Relaxed structures: Pnma Ir3Si4(100) on Fm-3m TiC(100)

3 cells of Ir3Si4(100) on 7 of TiC(100), with [011] along [01-3]; the film is strained by +4.0% and −1.7% in the plane and −0.3% along its normal. The learned potential PET-MAD placed the film on the substrate, for up to three pairs of terminations. DFT then relaxed up to 6 Å on each side of the interface, with the rest of the substrate held and the rest of the film rigid, and the same atoms of each slab alone.

The interface (42 C, 36 Ir, 48 Si and 42 Ti atoms), relaxed in r2SCAN+rVV10:
168
Lattice="3.0589 6.1178 0 -9.1767 3.0589 0 0 0 43.2" pbc="T T F"
C -0.001 0 6.551
C -6.119 3.059 6.551
C -3.06 3.059 6.551
C -0.001 3.059 6.551
C -6.119 6.118 6.551
C -3.06 6.118 6.551
C -0.001 6.118 6.551
Ti -4.59 1.53 6.652
Ti -1.531 1.53 6.652
Ti -7.649 4.589 6.652
Ti -4.59 4.589 6.652
Ti -1.531 4.589 6.652
Ti 1.528 4.589 6.652
Ti -4.59 7.648 6.652
Ti -0.001 0.002 8.741
C -1.531 1.529 8.725
Ti -6.119 3.061 8.741
Ti -3.06 3.061 8.741
Ti -0.001 3.061 8.741
C -7.649 4.588 8.725
C -4.59 4.588 8.725
C -1.531 4.588 8.725
C 1.528 4.588 8.725
Ti -6.119 6.12 8.741
Ti -3.06 6.12 8.741
Ti -0.001 6.12 8.741
C -4.59 7.647 8.725
C -1.531 7.647 8.725
Ti -4.589 1.532 10.886
Ti -1.53 1.532 10.886
C -6.118 3.058 10.878
C -3.059 3.058 10.878
C 0 3.058 10.878
Ti -7.648 4.591 10.886
Ti -4.589 4.591 10.886
Ti -1.53 4.591 10.886
Ti 1.528 4.591 10.886
C -6.118 6.117 10.878
C -3.059 6.117 10.878
C 0 6.117 10.878
C 3.058 6.117 10.878
Ti -4.589 7.649 10.886
Ti -0.006 0.003 13.032
Ti -6.124 3.062 13.032
Ti -3.063 3.062 13.032
Ti -0.004 3.061 13.027
C -7.652 4.59 13.045
C -1.531 4.588 13.038
Ti -6.119 6.121 13.026
Ti -3.067 6.12 13.025
Ti -0.006 6.122 13.031
C -4.593 7.651 13.048
C -4.595 1.532 13.057
C -1.538 1.533 13.061
C -4.591 4.59 13.051
C 1.528 4.594 13.056
C -0.016 0.013 15.23
Ti -4.611 1.546 15.165
Ti -1.551 1.528 15.173
C -6.123 3.064 15.228
C -3.073 3.053 15.239
C -0.003 3.057 15.207
Ti -7.655 4.577 15.159
Ti -4.599 4.566 15.167
Ti -1.531 4.582 15.15
Ti 1.536 4.606 15.165
C -6.119 6.12 15.199
C -3.074 6.125 15.2
C -0.011 6.133 15.228
Ti -4.596 7.661 15.176
Ti 0.043 3.052 17.224
Ti -6.084 6.116 17.208
Ti -3.118 6.118 17.209
Ti -6.146 3.058 17.331
Ti -3.055 3.065 17.319
C -7.649 4.599 17.349
C -1.52 4.583 17.258
Ti 3.029 6.118 17.315
Ti -0.042 6.159 17.267
C -4.579 4.573 17.431
C 1.555 4.609 17.439
C -4.609 7.643 17.355
C -1.598 1.532 17.54
C -1.601 7.658 17.496
Si -1.198 4.435 19.004
Si -7.74 4.566 19.169
Si 2.083 4.479 19.277
Si -2.267 7.521 19.305
Si -4.419 4.684 19.364
Si -2.066 1.381 19.53
Ir -4.755 7.136 19.523
Ir 0.395 3.265 20.345
Ir -0.101 0.298 20.448
Ir -6.22 3.331 20.424
Ir -2.563 3.557 20.515
Ir -0.897 6.107 20.525
Si -5.897 5.643 21.267
Si -4.181 2.187 21.53
Si 1.071 5.263 21.568
Si -4.594 8.207 22.01
Si -0.57 2.129 22.243
Si -2.61 5.223 22.249
Ir 1.462 3.336 23.208
Ir -4.706 6.099 23.233
Ir -2.638 2.982 23.279
Ir -5.648 3.292 23.271
Ir 2.499 6.051 23.27
Ir -0.589 6.382 23.303
Si -7.754 4.145 23.76
Si -0.662 4.144 23.814
Si -2.729 7.203 23.811
Si -2.012 1.196 24.826
Si -4.051 4.255 24.826
Si -6.091 7.314 24.826
Si -6.34 2.903 25.609
Si 0.797 2.903 25.609
Si -1.242 5.962 25.609
Ir -8.733 3.561 25.947
Ir -1.596 3.561 25.947
Ir -3.635 6.62 25.947
Ir -4.688 3.924 27.131
Ir -6.727 6.983 27.131
Ir 0.411 6.983 27.131
Si -7.084 4.579 27.472
Si 0.053 4.579 27.472
Si -1.986 7.638 27.472
Si -0.201 0.176 28.253
Si -2.241 3.235 28.253
Si -4.28 6.294 28.253
Si -5.643 3.348 29.246
Si 1.494 3.348 29.246
Si -0.545 6.407 29.246
Ir -7.767 4.178 29.804
Ir -0.63 4.178 29.804
Ir -2.669 7.237 29.804
Ir -1.612 1.4 29.851
Ir -3.651 4.459 29.851
Ir -5.691 7.518 29.851
Si -3.744 2.271 30.886
Si -5.783 5.33 30.886
Si 1.355 5.33 30.886
Si -0.174 2.269 31.594
Si -2.213 5.327 31.594
Si -4.253 8.386 31.594
Ir -7.22 4.471 32.617
Ir -0.083 4.471 32.617
Ir -2.122 7.53 32.617
Ir -2.168 1.105 32.658
Ir -4.207 4.163 32.658
Ir -6.246 7.222 32.658
Si -0.034 0.285 33.232
Si -2.074 3.343 33.232
Si -4.113 6.402 33.232
Si -5.856 3.212 34.224
Si 1.282 3.212 34.224
Si -0.758 6.271 34.224
Si -1.481 1.549 34.997
Si -3.52 4.608 34.997
Si -5.56 7.667 34.997
Ir -8.397 3.916 35.338
Ir -1.26 3.916 35.338
Ir -3.299 6.975 35.338
Ir -5.093 3.569 36.378
Ir -7.132 6.628 36.378
Ir 0.005 6.628 36.378
Si -2.91 2.813 36.73
Si -4.949 5.872 36.73
Si 2.188 5.872 36.73

The strained slab of Pnma Ir3Si4(100) alone (36 Ir and 48 Si atoms), relaxed in r2SCAN+rVV10:
84
Lattice="3.0589 6.1178 0 -9.1767 3.0589 0 0 0 32" pbc="T T F"
Si -7.702 4.318 7.165
Si -0.564 4.318 7.165
Si -2.603 7.377 7.165
Si -2.229 1.178 7.965
Si -4.269 4.237 7.965
Si -6.308 7.296 7.965
Ir -0.137 0.329 8.626
Ir -6.262 3.08 8.579
Ir 0.876 3.081 8.579
Ir -2.177 3.388 8.626
Ir -1.163 6.14 8.579
Ir -4.216 6.446 8.626
Si -4.139 2.231 9.604
Si -6.179 5.289 9.604
Si 0.959 5.29 9.604
Si -0.625 2.205 10.322
Si -2.664 5.264 10.322
Si -4.703 8.323 10.322
Ir -2.756 3.068 11.398
Ir -5.791 3.378 11.419
Ir 1.347 3.378 11.419
Ir -4.795 6.127 11.398
Ir 2.342 6.127 11.398
Ir -0.693 6.437 11.419
Si -7.908 4.201 11.965
Si -0.77 4.201 11.965
Si -2.809 7.26 11.965
Si -2.12 1.247 12.969
Si -4.159 4.306 12.969
Si -6.199 7.365 12.969
Si -6.448 2.954 13.751
Si 0.689 2.954 13.751
Si -1.35 6.013 13.751
Ir -8.841 3.612 14.089
Ir -1.704 3.612 14.089
Ir -3.743 6.671 14.089
Ir -4.796 3.975 15.274
Ir -6.835 7.034 15.274
Ir 0.303 7.034 15.274
Si -7.192 4.63 15.614
Si -0.055 4.63 15.614
Si -2.094 7.689 15.614
Si -0.31 0.228 16.395
Si -2.349 3.286 16.395
Si -4.388 6.345 16.395
Si -5.751 3.399 17.389
Si 1.386 3.399 17.389
Si -0.653 6.457 17.389
Ir -7.875 4.229 17.946
Ir -0.738 4.229 17.946
Ir -2.777 7.288 17.946
Ir -1.72 1.451 17.993
Ir -3.759 4.51 17.993
Ir -5.799 7.569 17.993
Si -3.852 2.322 19.029
Si -5.891 5.381 19.029
Si 1.247 5.381 19.029
Si -0.282 2.32 19.737
Si -2.322 5.378 19.737
Si -4.361 8.437 19.737
Ir -2.276 1.155 20.8
Ir -4.315 4.214 20.8
Ir -7.328 4.522 20.759
Ir -0.191 4.522 20.759
Ir -6.354 7.273 20.8
Ir -2.23 7.581 20.759
Si -0.142 0.336 21.375
Si -2.182 3.394 21.375
Si -4.221 6.453 21.375
Si -5.964 3.263 22.367
Si 1.173 3.263 22.367
Si -0.866 6.322 22.367
Si -1.589 1.6 23.139
Si -3.628 4.659 23.139
Si -5.668 7.718 23.139
Ir -8.505 3.967 23.48
Ir -1.368 3.967 23.48
Ir -3.407 7.026 23.48
Ir -5.201 3.62 24.52
Ir -7.24 6.679 24.52
Ir -0.103 6.679 24.52
Si -3.018 2.864 24.872
Si -5.057 5.923 24.872
Si 2.08 5.923 24.872

The interface (42 C, 36 Ir, 48 Si and 42 Ti atoms), relaxed in r2SCAN+rVV10:
168
Lattice="3.0589 6.1178 0 -9.1767 3.0589 0 0 0 44.8" pbc="T T F"
C -0.001 0 7.188
C -6.119 3.059 7.188
C -3.06 3.059 7.188
C -0.001 3.059 7.188
C -6.119 6.118 7.188
C -3.06 6.118 7.188
C -0.001 6.118 7.188
Ti -4.59 1.53 7.288
Ti -1.531 1.53 7.288
Ti -7.649 4.589 7.288
Ti -4.59 4.589 7.288
Ti -1.531 4.589 7.288
Ti 1.528 4.589 7.288
Ti -4.59 7.648 7.288
Ti -0.001 0.002 9.377
C -1.531 1.529 9.361
Ti -6.119 3.061 9.377
Ti -3.06 3.061 9.377
Ti -0.001 3.061 9.377
C -7.649 4.588 9.361
C -4.59 4.588 9.361
C -1.531 4.588 9.361
C 1.528 4.588 9.361
Ti -6.119 6.12 9.377
Ti -3.06 6.12 9.377
Ti -0.001 6.12 9.377
C -4.59 7.647 9.361
C -1.531 7.647 9.361
Ti -4.589 1.532 11.522
Ti -1.53 1.532 11.522
C -6.118 3.058 11.514
C -3.059 3.058 11.514
C 0 3.058 11.514
Ti -7.648 4.591 11.522
Ti -4.589 4.591 11.522
Ti -1.53 4.591 11.522
Ti 1.528 4.591 11.522
C -6.118 6.117 11.514
C -3.059 6.117 11.514
C 0 6.117 11.514
C 3.058 6.117 11.514
Ti -4.589 7.649 11.522
C -4.591 1.533 13.686
C -1.533 1.529 13.694
Ti -6.112 3.062 13.671
Ti -3.062 3.06 13.678
Ti 0.004 3.06 13.668
C -7.65 4.591 13.68
C -4.585 4.587 13.689
C -1.53 4.588 13.695
C 1.527 4.586 13.679
Ti -6.12 6.112 13.672
Ti -3.061 6.115 13.675
Ti -0.002 6.116 13.661
Ti 3.055 6.116 13.675
C -4.589 7.647 13.686
Ti -4.594 1.538 15.817
Ti -1.534 1.523 15.802
C -6.126 3.063 15.828
Ti -7.655 4.577 15.811
Ti -4.581 4.585 15.838
Ti -1.538 4.581 15.809
Ti 1.55 4.586 15.819
C -6.109 6.117 15.844
C -0.002 6.121 15.816
Ti -4.602 7.645 15.792
C -0.006 3.046 15.854
C -3.051 3.062 15.898
C -3.06 6.111 15.872
C 3.05 6.12 15.869
Ti 0.012 6.116 17.819
Ti -6.166 3.044 17.861
Ti 0.02 3.025 17.88
Ti -6.072 6.135 17.912
Ti -3.038 3.051 18.01
C -7.674 4.565 17.99
C 1.574 4.575 17.963
Ti -3.104 6.144 17.955
Ti 3.046 6.099 18.027
C -4.587 7.647 18.008
C -1.601 7.656 17.998
C -1.578 1.506 18.148
C -4.577 4.606 18.051
C -1.479 4.598 18.091
Si -0.757 4.7 19.828
Si -7.441 4.849 19.837
Si -4.818 1.864 19.873
Ir -5.047 4.234 20.122
Ir 1.564 4.239 20.07
Ir 0.352 6.994 20.286
Ir -3.587 6.88 21.078
Ir 0.167 0.642 21.251
Ir -2.111 3.747 21.418
Si 0.233 3.035 21.641
Si -6.656 3.109 21.556
Si -1.462 6.16 21.702
Si -6.707 7.479 22.305
Si -4.519 4.445 22.41
Si -2.41 1.383 22.523
Si -3.181 7.355 23.318
Si -8.25 4.266 23.358
Si -1.16 4.292 23.46
Ir -5.2 6.266 23.94
Ir 0.968 3.445 23.989
Ir -6.137 3.469 23.982
Ir 2.004 6.192 24.034
Ir -1.05 6.536 24.025
Ir -3.149 3.181 24.073
Si -1.002 2.283 25.043
Si -3.077 5.401 25.029
Si -5.044 8.428 25.016
Si -4.577 2.3 25.76
Si -6.617 5.359 25.76
Si 0.521 5.359 25.76
Ir -0.547 0.385 26.844
Ir -6.71 3.174 26.797
Ir 0.427 3.174 26.797
Ir -2.586 3.444 26.844
Ir -1.612 6.232 26.797
Ir -4.625 6.503 26.844
Si -2.674 1.216 27.401
Si -4.713 4.275 27.401
Si -6.753 7.334 27.401
Si -8.123 4.395 28.396
Si -0.986 4.395 28.396
Si -3.025 7.454 28.396
Si -3.275 3.043 29.178
Si -5.314 6.101 29.178
Si 1.824 6.101 29.178
Ir -5.668 3.7 29.517
Ir 1.47 3.7 29.517
Ir -0.569 6.759 29.517
Ir 0.417 1.005 30.701
Ir -1.622 4.064 30.701
Ir -3.661 7.122 30.701
Si -1.979 1.66 31.041
Si -4.019 4.719 31.041
Si -6.058 7.778 31.041
Si -6.313 3.375 31.822
Si 0.825 3.375 31.822
Si -1.214 6.434 31.822
Si -0.528 0.409 32.827
Si -2.567 3.468 32.827
Si -4.606 6.526 32.827
Ir -2.647 1.235 33.376
Ir -4.687 4.294 33.376
Ir -7.715 4.609 33.38
Ir -0.577 4.609 33.38
Ir -6.726 7.353 33.376
Ir -2.617 7.668 33.38
Si -0.673 2.409 34.464
Si -2.712 5.468 34.464
Si -4.751 8.527 34.464
Si -4.299 2.398 35.19
Si -6.338 5.457 35.19
Si 0.8 5.457 35.19
Ir -2.187 1.548 36.213
Ir -8.307 4.282 36.159
Ir -1.169 4.283 36.159
Ir -4.226 4.607 36.213
Ir -3.209 7.341 36.159
Ir -6.266 7.665 36.213
Si -6.208 3.441 36.817
Si 0.929 3.441 36.817
Si -1.11 6.5 36.817
Si -0.706 0.331 37.659
Si -2.745 3.39 37.659
Si -4.784 6.449 37.659

The strained slab of Pnma Ir3Si4(100) alone (36 Ir and 48 Si atoms), relaxed in r2SCAN+rVV10:
84
Lattice="3.0589 6.1178 0 -9.1767 3.0589 0 0 0 32" pbc="T T F"
Si -0.443 4.713 7.053
Si -7.476 4.851 7.127
Si -5.248 1.806 7.168
Ir -5.275 4.107 7.486
Ir 1.775 4.107 7.486
Ir -0.064 6.975 7.486
Ir 0.078 0.663 8.53
Ir -3.904 6.816 8.526
Ir -2.024 3.73 8.576
Si -6.827 3.047 8.861
Si 0.26 3.027 8.879
Si -1.685 6.08 8.888
Si -2.458 1.361 9.642
Si -4.499 4.432 9.644
Si -6.566 7.479 9.625
Si -8.292 4.278 10.623
Si -3.179 7.349 10.637
Si -1.159 4.278 10.651
Ir -6.165 3.467 11.209
Ir 0.965 3.454 11.211
Ir -5.182 6.226 11.246
Ir -1.057 6.515 11.218
Ir -3.144 3.154 11.27
Ir 1.96 6.212 11.266
Si -1.013 2.292 12.274
Si -3.055 5.361 12.271
Si -5.089 8.42 12.266
Si -4.59 2.297 12.993
Si -6.629 5.356 12.993
Si 0.509 5.356 12.993
Ir -6.723 3.17 14.03
Ir 0.415 3.17 14.03
Ir -1.625 6.229 14.03
Ir -0.559 0.382 14.077
Ir -2.598 3.44 14.077
Ir -4.638 6.499 14.077
Si -2.687 1.212 14.634
Si -4.726 4.271 14.634
Si -6.765 7.33 14.634
Si -8.136 4.391 15.629
Si -0.998 4.391 15.629
Si -3.037 7.45 15.629
Si -3.287 3.039 16.411
Si -5.326 6.098 16.411
Si 1.811 6.098 16.411
Ir -5.68 3.697 16.75
Ir 1.458 3.697 16.75
Ir -0.582 6.756 16.75
Ir 0.405 1.001 17.934
Ir -1.634 4.06 17.934
Ir -3.673 7.119 17.934
Si -1.992 1.657 18.274
Si -4.031 4.715 18.274
Si -6.07 7.774 18.274
Si -6.325 3.372 19.055
Si 0.813 3.372 19.055
Si -1.227 6.43 19.055
Si -0.54 0.405 20.06
Si -2.579 3.464 20.06
Si -4.618 6.523 20.06
Ir -2.66 1.231 20.609
Ir -4.699 4.29 20.609
Ir -7.727 4.606 20.613
Ir -0.59 4.606 20.613
Ir -6.738 7.349 20.609
Ir -2.629 7.665 20.613
Si -0.685 2.405 21.697
Si -2.724 5.464 21.697
Si -4.763 8.523 21.697
Si -4.311 2.394 22.423
Si -6.35 5.453 22.423
Si 0.787 5.453 22.423
Ir -2.199 1.544 23.446
Ir -8.319 4.279 23.392
Ir -1.182 4.279 23.392
Ir -4.239 4.603 23.446
Ir -3.221 7.338 23.392
Ir -6.278 7.662 23.446
Si -6.22 3.437 24.05
Si 0.917 3.437 24.05
Si -1.122 6.496 24.05
Si -0.718 0.328 24.892
Si -2.757 3.386 24.892
Si -4.797 6.445 24.892

The interface (42 C, 36 Ir, 48 Si and 42 Ti atoms), relaxed in r2SCAN+rVV10:
168
Lattice="3.0589 6.1178 0 -9.1767 3.0589 0 0 0 44.8" pbc="T T F"
C -0.001 0 7.273
C -6.119 3.059 7.273
C -3.06 3.059 7.273
C -0.001 3.059 7.273
C -6.119 6.118 7.273
C -3.06 6.118 7.273
C -0.001 6.118 7.273
Ti -4.59 1.53 7.374
Ti -1.531 1.53 7.374
Ti -7.649 4.589 7.374
Ti -4.59 4.589 7.374
Ti -1.531 4.589 7.374
Ti 1.528 4.589 7.374
Ti -4.59 7.648 7.374
C -1.531 1.529 9.446
C -7.649 4.588 9.446
C -4.59 4.588 9.446
C -1.531 4.588 9.446
C 1.528 4.588 9.446
C -4.59 7.647 9.446
C -1.531 7.647 9.446
Ti -0.001 0.002 9.463
Ti -6.119 3.061 9.463
Ti -3.06 3.061 9.463
Ti -0.001 3.061 9.463
Ti -6.119 6.12 9.463
Ti -3.06 6.12 9.463
Ti -0.001 6.12 9.463
Ti -4.589 1.532 11.607
Ti -1.53 1.532 11.607
C -6.118 3.058 11.599
C -3.059 3.058 11.599
C 0 3.058 11.599
Ti -7.648 4.591 11.607
Ti -4.589 4.591 11.607
Ti -1.53 4.591 11.607
Ti 1.528 4.591 11.607
C -6.118 6.117 11.599
C -3.059 6.117 11.599
C 0 6.117 11.599
C 3.058 6.117 11.599
Ti -4.589 7.649 11.607
Ti -3.047 3.064 13.748
C -4.577 1.533 13.768
C -1.524 1.53 13.761
Ti -9.169 3.06 13.754
Ti -6.112 3.069 13.753
Ti 0.004 3.057 13.763
C -7.643 4.594 13.786
C -4.582 4.601 13.766
C -1.52 4.589 13.779
C 1.537 4.586 13.785
Ti -6.111 6.125 13.756
Ti -3.056 6.122 13.757
Ti 0.005 6.116 13.753
C -4.585 7.655 13.765
C 0.004 0.008 15.928
Ti -1.512 1.516 15.886
C -6.101 3.082 15.929
C -3.032 3.071 15.902
Ti -7.645 4.599 15.904
Ti -4.556 4.623 15.887
Ti -1.505 4.591 15.912
Ti 1.522 4.57 15.892
C -3.033 6.136 15.942
Ti -1.518 7.639 15.87
Ti -4.57 7.67 15.899
C 0.02 3.063 15.962
C -6.117 6.129 15.978
C 0.01 6.1 15.956
Ti -3.028 3.035 17.907
C -1.548 1.509 18.014
Ti -6.017 3.12 17.978
C -4.525 4.627 18.044
Ti -6.131 6.149 18.043
Ti 3.042 6.105 17.977
C -4.587 7.71 18.032
C -4.536 1.548 18.059
Ti 0.034 3.051 18.093
Ti 0.003 6.1 18.059
Ti -2.984 6.204 18.056
C -1.499 4.577 18.208
C 1.552 4.548 18.259
C -7.667 4.59 18.259
Si -1.571 1.701 19.836
Si -4.099 4.574 19.817
Si -4.444 8.169 19.79
Ir -1.778 4.033 20.336
Ir -8.502 4.081 20.457
Ir 1.458 3.728 20.669
Ir -0.315 6.493 20.912
Ir -5.731 3.35 20.989
Ir -3.495 6.513 20.973
Si 1.934 5.853 21.203
Si -3.517 2.633 21.325
Si -5.718 5.714 21.265
Si -0.038 2.726 22.227
Si -1.95 5.545 22.424
Si -4.188 8.525 22.492
Si -6.952 7.026 23.045
Si 0.382 6.998 23.125
Si -4.892 3.907 23.185
Ir -0.296 0.207 23.421
Ir -2.331 3.281 23.403
Ir -4.66 6.281 23.515
Ir 0.626 2.943 24.588
Ir -6.564 2.88 24.719
Ir -1.312 5.95 24.66
Si -4.088 2.249 24.955
Si -6.215 5.304 24.999
Si 1.05 5.326 24.969
Si 0.214 0.562 25.761
Si -1.826 3.62 25.761
Si -3.865 6.679 25.761
Si -5.556 3.505 26.752
Si 1.581 3.505 26.752
Si -0.458 6.564 26.752
Ir -3.43 2.674 27.312
Ir -5.47 5.733 27.312
Ir 1.668 5.733 27.312
Ir -0.411 2.4 27.36
Ir -2.45 5.459 27.36
Ir -4.49 8.518 27.36
Si -7.458 4.587 28.394
Si -0.321 4.587 28.394
Si -2.36 7.646 28.394
Si -1.851 1.528 29.101
Si -3.891 4.586 29.101
Si -5.93 7.645 29.101
Ir -3.984 2.401 30.138
Ir -6.024 5.46 30.138
Ir 1.114 5.46 30.138
Ir -6.997 2.671 30.185
Ir 0.14 2.671 30.185
Ir -1.899 5.73 30.185
Si 0.052 0.443 30.742
Si -1.987 3.502 30.742
Si -4.027 6.561 30.742
Si -5.397 3.622 31.737
Si 1.74 3.622 31.737
Si -0.299 6.681 31.737
Si -0.548 2.27 32.519
Si -2.588 5.329 32.519
Si -4.627 8.387 32.519
Ir -2.935 2.922 32.858
Ir -4.974 5.981 32.858
Ir 2.163 5.981 32.858
Ir -6.083 3.272 34.029
Ir 1.054 3.272 34.029
Ir -0.985 6.331 34.029
Si -8.425 3.933 34.411
Si -1.288 3.933 34.411
Si -3.327 6.991 34.411
Si -3.606 2.595 35.144
Si -5.645 5.654 35.144
Si 1.492 5.654 35.144
Si -6.977 2.64 36.254
Si 0.16 2.64 36.254
Si -1.879 5.699 36.254
Ir 0.114 0.409 36.674
Ir -1.925 3.468 36.674
Ir -4.992 3.859 36.659
Ir -3.965 6.526 36.674
Ir -7.032 6.918 36.659
Ir 0.106 6.918 36.659
Si -5.001 1.692 37.593
Si -7.04 4.751 37.593
Si 0.098 4.751 37.593

The strained slab of Pnma Ir3Si4(100) alone (36 Ir and 48 Si atoms), relaxed in r2SCAN+rVV10:
84
Lattice="3.0589 6.1178 0 -9.1767 3.0589 0 0 0 32" pbc="T T F"
Si -1.192 1.789 7.241
Si -3.329 4.785 7.185
Si -5.226 7.932 7.226
Ir -5.31 3.539 8.16
Ir -8.31 3.973 8.211
Ir -1.269 3.961 8.163
Ir -7.316 6.633 8.171
Ir -0.136 6.556 8.182
Ir -3.239 6.939 8.178
Si -3.221 2.681 8.526
Si -5.24 5.775 8.532
Si 1.976 5.797 8.546
Si -6.962 2.629 9.676
Si 0.145 2.699 9.671
Si -1.867 5.715 9.705
Si -2.585 0.941 10.431
Si -4.649 3.993 10.416
Si -6.674 7.065 10.426
Ir -0.247 0.272 10.802
Ir -2.302 3.324 10.789
Ir -4.34 6.378 10.792
Ir -6.312 2.975 11.95
Ir 0.829 2.986 11.944
Ir -1.212 6.04 11.956
Si -3.93 2.322 12.291
Si -5.972 5.376 12.29
Si 1.173 5.381 12.294
Si -8.794 3.694 13.078
Si -1.656 3.694 13.078
Si -3.696 6.753 13.078
Si -5.387 3.579 14.069
Si 1.75 3.579 14.069
Si -0.289 6.638 14.069
Ir -3.261 2.748 14.629
Ir -5.3 5.807 14.629
Ir 1.837 5.807 14.629
Ir -7.379 2.474 14.676
Ir -0.242 2.474 14.676
Ir -2.281 5.533 14.676
Si -7.289 4.661 15.711
Si -0.151 4.661 15.711
Si -2.191 7.72 15.711
Si -1.682 1.601 16.418
Si -3.721 4.66 16.418
Si -5.761 7.719 16.418
Ir -3.815 2.474 17.455
Ir -6.828 2.745 17.502
Ir 0.309 2.745 17.502
Ir -5.854 5.533 17.455
Ir 1.283 5.533 17.455
Ir -1.73 5.804 17.502
Si 0.221 0.517 18.059
Si -1.818 3.576 18.059
Si -3.857 6.635 18.059
Si -5.228 3.696 19.054
Si -7.267 6.755 19.054
Si -0.13 6.755 19.054
Si -0.379 2.343 19.836
Si -2.418 5.402 19.836
Si -4.458 8.461 19.836
Ir -2.766 2.996 20.175
Ir -4.805 6.054 20.175
Ir 2.332 6.055 20.175
Ir -5.914 3.346 21.346
Ir 1.224 3.346 21.346
Ir -0.816 6.405 21.346
Si -8.256 4.006 21.728
Si -1.118 4.006 21.728
Si -3.158 7.065 21.728
Si -3.436 2.669 22.46
Si -5.476 5.728 22.46
Si 1.662 5.728 22.46
Si -6.808 2.714 23.571
Si 0.329 2.714 23.571
Si -1.71 5.773 23.571
Ir -8.893 3.541 23.991
Ir -1.756 3.541 23.991
Ir -4.823 3.933 23.976
Ir -3.795 6.6 23.991
Ir -6.862 6.992 23.976
Ir 0.275 6.992 23.976
Si -4.831 1.766 24.91
Si -6.871 4.825 24.91
Si 0.267 4.825 24.91
